Relaxed surfaces of RbNa2SbSe4 (I-42m)

Miller indices refer to the conventional cell with roughly a = 7.7 Å, c = 9.1 Å. A slab's termination, or an adsorbate's site, needn't be the most stable one. Unless it was free, the lattice is the bulk crystal's, which may come from another functional.

A (100) slab (6 Na, 3 Rb, 3 Sb and 12 Se atoms), relaxed in r2SCAN:
24
Lattice="7.6424 0 0 0 8.8539 0 0 0 26.4572" pbc="T T F"
Se 6.336 2.885 7.893
Se 1.307 5.969 7.893
Sb 0 4.427 9.293
Rb 0 0 9.506
Na 4.065 2.654 9.55
Na 3.578 6.2 9.55
Se 1.541 3.132 10.81
Se 6.102 5.722 10.81
Se 5.301 1.392 11.793
Se 2.342 7.462 11.793
Sb 3.821 0 13.229
Na 0 2.326 13.229
Rb 3.821 4.427 13.229
Na 0 6.527 13.229
Se 2.342 1.392 14.664
Se 5.301 7.462 14.664
Se 6.102 3.132 15.647
Se 1.541 5.722 15.647
Na 3.578 2.654 16.907
Na 4.065 6.2 16.907
Rb 0 0 16.951
Sb 0 4.427 17.164
Se 1.307 2.885 18.565
Se 6.336 5.969 18.565

A (101) slab (12 Na, 6 Rb, 6 Sb and 24 Se atoms), relaxed in r2SCAN with the first 26 atoms held:
48
Lattice="6.9858 0 0 1.375 12.7955 0 0 0 33.2559" pbc="T T F"
Na 4.868 5.949 12.289
Na 2.063 12.346 12.289
Se 3.298 0.669 12.856
Se 7.478 7.067 12.856
Rb 1.375 3.666 13.735
Rb 5.555 10.064 13.735
Se 4.844 4.223 14.615
Se 2.038 10.621 14.615
Na 4.868 1.384 15.182
Na 2.063 7.782 15.182
Se 0.492 1.419 16.435
Se 4.673 7.817 16.435
Sb 5.555 5.499 16.628
Sb 2.75 11.897 16.628
Se 1.047 5.622 16.821
Se 5.227 12.019 16.821
Na 2.063 3.217 18.074
Na 6.243 9.615 18.074
Se 4.673 4.335 18.641
Se 1.867 10.733 18.641
Rb 5.555 0.935 19.521
Rb 2.75 7.332 19.521
Se 2.038 1.492 20.4
Se 6.219 7.89 20.4
Na 6.243 5.05 20.967
Na 3.438 11.448 20.967
Rb 0.019 0.075 8.247
Se 3.53 0.437 8.777
Se 7.58 7.177 8.769
Na 4.994 10.387 9.585
Na 0.536 4.585 9.906
Se 3.326 4.117 10.557
Se 7.546 10.601 10.716
Sb 4.135 1.795 10.801
Sb 1.386 8.236 10.824
Se 6.631 2.006 10.978
Se 3.843 8.363 11.146
Se 6.164 11.495 22.213
Se 1.725 5.034 22.356
Sb 6.982 9.132 22.431
Sb 2.669 2.744 22.477
Se 2.49 9.173 22.557
Se 5.107 3.16 22.709
Na 3.863 6.583 23.436
Na 6.371 0.789 23.456
Se 1.952 1.41 24.444
Se 6.102 8.11 24.493
Rb 4.19 10.917 24.974

A (110) slab (6 Na, 3 Rb, 3 Sb and 12 Se atoms), relaxed in r2SCAN:
24
Lattice="6.9858 0 0 -1.375 6.8491 0 0 0 32.1121" pbc="T T F"
Na 5.739 2.454 8.637
Se 1.222 1.093 8.702
Se 4.628 0.452 10.44
Sb 0.107 0.057 10.651
Se -0.863 4.443 10.672
Rb 2.574 3.658 10.79
Se 0.93 1.049 12.789
Na 3.704 0.274 13.264
Na 6.29 3.436 13.38
Se 3.702 4.623 13.993
Se 3.647 1.182 16.056
Sb 2.829 3.534 16.056
Se 0.348 3.641 16.056
Rb -1.244 6.847 16.056
Se 3.702 4.623 18.119
Na 6.29 3.436 18.732
Na 3.704 0.274 18.848
Se 0.93 1.049 19.323
Rb 2.574 3.658 21.322
Se -0.863 4.443 21.44
Sb 0.107 0.057 21.461
Se 4.628 0.452 21.672
Se 1.222 1.093 23.41
Na 5.739 2.454 23.475

A (301) slab (10 Na, 5 Rb, 5 Sb and 20 Se atoms), relaxed in r2SCAN with the first 15 atoms held:
40
Lattice="7.6424 0 0 3.8212 13.8196 0 0 0 29.264" pbc="T T F"
Se 2.364 4.403 12.846
Na 3.821 12.777 12.796
Se 9.1 8.908 13.199
Rb 3.821 1.085 13.408
Se 5.279 7.08 13.617
Na 7.642 3.212 14.02
Se 6.185 11.585 13.97
Sb 3.821 5.339 14.632
Na 7.642 7.466 15.244
Se 10.006 12.912 15.294
Se 5.279 3.597 15.647
Rb 3.821 9.593 15.856
Se 1.457 1.769 16.065
Se 2.364 6.274 16.418
Na 7.642 11.72 16.468
Se 6.527 1.108 7.765
Se 1.398 4.155 8.691
Rb 4.166 11.974 8.664
Na 4.388 0.73 9.615
Sb 7.782 2.23 9.567
Se 6.242 9.666 10.346
Na 3.671 4.137 10.396
Se 1.663 0.567 10.688
Rb 7.623 6.361 11.126
Se 9.209 12.274 11.093
Se 6.113 2.939 11.322
Na 4.079 9.149 12.131
Sb 7.646 10.639 12.167
Sb 0.016 0.015 17.097
Na 3.979 1.661 17.45
Se 6.003 7.434 17.572
Se 5.3 12.077 18.013
Rb 7.572 4.351 18.326
Se 9.029 10.06 18.413
Se 6.294 0.901 18.945
Na 3.556 7.743 19.32
Sb 7.342 8.456 19.432
Na 3.493 11.305 20.069
Se 8.732 6.743 20.523
Se 5.61 9.359 20.946
